Relaxed surfaces of Ba3IrO6 (C2/m)

Miller indices refer to the conventional cell with roughly a = 10.5 Å, b = 6.1 Å, c = 6.3 Å, beta = 123.3°. A slab's termination, or an adsorbate's site, needn't be the most stable one. Unless it was free, the lattice is the bulk crystal's, which may come from another functional.

A (111) slab (24 Ba, 8 Ir and 48 O atoms), relaxed in r2SCAN with the first 32 atoms held:
80
Lattice="8.7696 0 0 0.0395 12.1235 0 0 0 28.4353" pbc="T T F"
O 2.071 2.751 12.245
O 2.091 8.813 12.245
Ba 2.33 6.052 12.536
Ba 2.349 12.114 12.536
Ir 0.195 3.031 12.636
Ba 4.58 3.031 12.636
Ir 0.215 9.093 12.636
Ba 4.6 9.093 12.636
Ba 6.831 0.009 12.736
Ba 6.851 6.071 12.736
O 7.089 3.311 13.026
O 7.109 9.373 13.026
O 0.182 1.391 13.665
O 0.202 7.453 13.665
O 0.677 4.023 14.227
O 4.294 5.069 14.208
O 0.697 10.085 14.227
O 4.314 11.131 14.208
O 4.769 1.64 14.77
O 4.789 7.702 14.77
O 6.651 5.782 15.409
O 6.671 11.844 15.409
Ba 6.89 3.021 15.7
Ba 6.91 9.083 15.7
Ba 0.371 0 15.799
Ir 4.756 0 15.799
Ba 0.391 6.062 15.799
Ir 4.776 6.062 15.799
Ba 2.642 3.04 15.899
Ba 2.661 9.102 15.899
O 2.88 0.28 16.19
O 2.9 6.342 16.19
O 0.08 3.663 8.468
O 0.1 9.725 8.468
O 4.487 1.623 8.679
O 4.506 7.685 8.679
Ba 0.116 5.995 9.046
Ba 0.135 12.056 9.046
Ba 6.754 3.051 9.543
O 6.379 5.943 9.477
Ba 6.774 9.112 9.543
O 6.398 12.005 9.477
Ba 2.163 2.985 9.619
Ba 2.183 9.046 9.619
Ir 4.495 0.111 9.734
Ir 4.515 6.172 9.734
O 2.571 0.118 9.752
O 2.59 6.18 9.753
O 4.435 4.346 10.35
O 4.455 10.407 10.35
O 8.53 1.907 11.107
O 8.55 7.969 11.107
O 4.656 0.784 11.45
O 0.195 4.633 11.541
O 4.676 6.846 11.45
O 0.214 10.695 11.541
O 4.777 4.46 16.895
O 4.796 10.521 16.895
O 0.295 2.247 16.985
O 0.315 8.309 16.985
O 5.191 1.124 17.328
O 5.21 7.185 17.328
O 0.536 4.747 18.086
O 0.556 10.809 18.086
Ir 0.456 2.92 18.701
O 2.381 2.913 18.683
Ir 0.476 8.982 18.701
O 2.401 8.975 18.683
Ba 2.788 0.046 18.816
Ba 2.808 6.108 18.816
Ba 6.987 6.042 18.892
Ba 7.007 12.104 18.892
O 7.362 3.149 18.958
O 7.382 9.211 18.959
Ba 4.856 3.098 19.389
Ba 4.875 9.16 19.389
O 0.465 1.408 19.757
O 0.485 7.47 19.757
O 4.891 5.429 19.967
O 4.911 11.491 19.967

A (100) slab (12 Ba, 4 Ir and 24 O atoms), relaxed in r2SCAN:
40
Lattice="6.0755 0 0 0 6.3241 0 0 0 33.1572" pbc="T T F"
O 3.038 2.807 8.228
Ba 0 3.074 8.466
O 1.593 4.54 9.739
O 4.482 4.54 9.739
Ir 3.038 3.279 10.032
Ba 0 0.063 10.069
O 1.617 1.974 10.425
O 4.459 1.974 10.425
O 3.038 3.816 11.911
Ba 3.038 0.228 12.154
Ba 0 3.276 12.243
O 0 5.955 12.518
O 1.377 1.518 13.912
O 4.699 1.518 13.912
Ir 0 0.253 14.372
Ba 3.038 3.401 14.407
O 1.344 5.259 14.834
O 4.732 5.259 14.834
O 0 0.92 16.183
Ba 3.038 0.291 16.44
Ba 0 3.686 16.713
O 3.038 3.057 16.971
O 1.694 5.042 18.321
O 4.381 5.042 18.321
Ba 0 0.576 18.747
Ir 3.038 3.724 18.782
O 1.661 2.459 19.242
O 4.415 2.459 19.242
O 3.038 4.346 20.636
Ba 3.038 0.701 20.911
Ba 0 3.749 20.999
O 0 0.161 21.243
O 1.421 2.002 22.73
O 4.655 2.002 22.73
Ir 0 0.697 23.123
Ba 3.038 3.913 23.085
O 1.445 5.76 23.415
O 4.631 5.76 23.415
Ba 3.038 0.903 24.688
O 0 1.167 24.927

A (001) slab (18 Ba, 6 Ir and 36 O atoms), relaxed in r2SCAN with the first 22 atoms held:
60
Lattice="6.0755 0 0 0 10.4914 0 0 0 31.6311" pbc="T T F"
Ba 3.038 1.725 13.177
Ba 0 6.97 13.177
O 0 4.616 14.256
O 3.038 9.862 14.256
Ba 3.038 5.208 14.617
Ba 0 10.453 14.617
O 1.363 2.362 14.998
O 4.712 2.362 14.998
O 1.675 7.607 14.998
O 4.401 7.607 14.998
Ir 0 3.467 15.816
Ir 3.038 8.713 15.816
O 1.363 4.573 16.633
O 4.712 4.573 16.633
O 1.675 9.819 16.633
O 4.401 9.819 16.633
Ba 3.038 1.727 17.014
Ba 0 6.973 17.014
O 0 2.319 17.375
O 3.038 7.564 17.375
Ba 3.038 5.21 18.454
Ba 0 10.456 18.454
Ba 3.038 8.76 7.97
O 0 1.234 9.023
O 3.038 6.676 9.073
Ba 3.038 2.077 9.476
Ba 0 6.771 9.521
O 1.378 9.377 9.544
O 4.697 9.377 9.544
O 1.639 4.342 9.609
O 4.437 4.342 9.609
Ir 0 0.007 10.422
Ir 3.038 5.3 10.478
O 1.385 1.044 11.32
O 4.69 1.044 11.32
O 1.688 6.326 11.438
O 4.387 6.326 11.438
Ba 0 3.474 11.549
Ba 3.038 8.789 11.671
O 3.038 3.941 11.88
O 0 9.256 11.935
O 3.038 2.924 19.696
O 0 8.239 19.751
Ba 0 3.391 19.96
Ba 3.038 8.707 20.082
O 1.35 5.855 20.193
O 4.726 5.855 20.193
O 1.653 0.645 20.311
O 4.423 0.645 20.311
Ir 3.038 1.682 21.209
Ir 0 6.88 21.153
O 1.399 7.839 22.022
O 4.676 7.839 22.022
O 1.659 2.803 22.087
O 4.416 2.803 22.087
Ba 3.038 5.409 22.111
Ba 0 10.102 22.155
O 3.038 0.456 22.608
O 0 5.505 22.558
Ba 0 3.42 23.661
